Relaxed structures: CuAu(101) on N-ended TaN(10−12) (tungsten carbide structure)

The metal film is strained to fit the substrate, and the learned potential PET-MAD placed it. DFT then relaxed the substrate's upper half and the film's two nearest planes, with the rest of the film rigid.

The strained film alone (16 Au and 16 Cu atoms), relaxed in r2SCAN+rVV10:
32
Lattice="5.2145 2.6183 0 -3.9441 7.8549 0 0 0 27.6575" pbc="T T F"
Au 0.137 1.606 15.449
Au 2.758 2.905 15.452
Cu 0.478 4.233 15.476
Au -1.815 5.519 15.465
Cu 3.054 5.528 15.487
Au 0.778 6.847 15.455
Cu -1.533 8.154 15.491
Cu 1.104 9.476 15.489
Cu 1.492 2.16 17.663
Au -0.799 3.469 17.7
Cu 4.103 3.472 17.664
Au 1.813 4.772 17.703
Cu -0.47 6.088 17.672
Au -2.764 7.389 17.711
Cu 2.127 7.395 17.668
Au -0.158 8.704 17.701
Au 0.28 1.328 19.886
Au 2.888 2.637 19.886
Cu 0.598 3.946 19.886
Au -1.692 5.255 19.886
Cu 3.205 5.255 19.886
Au 0.916 6.564 19.886
Cu -1.374 7.874 19.886
Cu 1.233 9.183 19.886
Cu 1.794 1.564 22.102
Au -0.496 2.873 22.102
Cu 4.401 2.873 22.102
Au 2.112 4.182 22.102
Cu -0.178 5.491 22.102
Au -2.468 6.801 22.102
Cu 2.429 6.801 22.102
Au 0.14 8.11 22.102

The substrate's slab alone (21 N and 21 Ta atoms), relaxed in r2SCAN+rVV10:
42
Lattice="5.2145 2.6183 0 -3.9441 7.8549 0 0 0 27.6575" pbc="T T F"
Ta -1.208 2.67 5.5
Ta -2.522 5.289 5.5
Ta -3.837 7.907 5.5
N 0.755 2.019 6.297
N -0.56 4.637 6.297
N -1.874 7.255 6.297
Ta 2.724 3.007 6.587
Ta 1.409 5.625 6.587
Ta 0.094 8.243 6.587
N 4.684 2.351 7.479
N 3.369 4.969 7.479
N 2.054 7.588 7.479
Ta 1.413 0.71 7.897
Ta 0.099 3.328 7.897
Ta -1.216 5.946 7.897
N 2.048 2.667 8.696
N 0.733 5.286 8.696
N -0.582 7.904 8.696
Ta 3.988 3.642 9.161
Ta 2.674 6.26 9.161
Ta 1.359 8.879 9.161
N 0.715 0.359 10.015
N -0.6 2.977 10.015
N -1.915 5.596 10.015
Ta 2.658 1.335 10.377
Ta 1.343 3.953 10.377
Ta 0.029 6.572 10.377
N 3.283 3.288 11.141
N 1.968 5.906 11.141
N 0.653 8.524 11.141
Ta 0.068 1.673 11.769
Ta -1.247 4.292 11.769
Ta -2.562 6.91 11.769
N 1.992 1.001 12.374
N 0.677 3.619 12.374
N -0.638 6.237 12.374
Ta 3.862 1.94 12.881
Ta 2.547 4.558 12.881
Ta 1.232 7.177 12.881
N 4.078 3.688 13.639
N 2.763 6.306 13.639
N 1.448 8.924 13.639

The strained film alone (16 Au and 16 Cu atoms), relaxed in r2SCAN+rVV10:
32
Lattice="5.2145 2.6183 0 -3.9441 7.8549 0 0 0 27.6575" pbc="T T F"
Au 1.45 1.743 15.921
Au 4.058 3.052 15.921
Au -0.522 5.671 15.921
Au 2.086 6.98 15.921
Cu -0.846 3.066 15.97
Cu 1.761 4.375 15.97
Cu -2.818 6.994 15.97
Cu -0.211 8.303 15.97
Cu 0.241 0.903 18.134
Cu 2.848 2.212 18.134
Cu -1.731 4.83 18.134
Cu 0.876 6.139 18.134
Au 0.557 3.524 18.179
Au 3.164 4.834 18.179
Au -1.415 7.452 18.179
Au 1.192 8.761 18.179
Au 1.585 1.481 20.363
Cu -0.705 2.79 20.363
Au 4.192 2.79 20.363
Cu 1.903 4.099 20.363
Au -0.387 5.408 20.363
Cu -2.677 6.717 20.363
Au 2.22 6.717 20.363
Cu -0.069 8.027 20.363
Cu 0.491 0.408 22.579
Cu 3.099 1.717 22.579
Au 0.809 3.026 22.579
Cu -1.481 4.335 22.579
Au 3.416 4.335 22.579
Cu 1.127 5.644 22.579
Au -1.163 6.953 22.579
Au 1.444 8.262 22.579
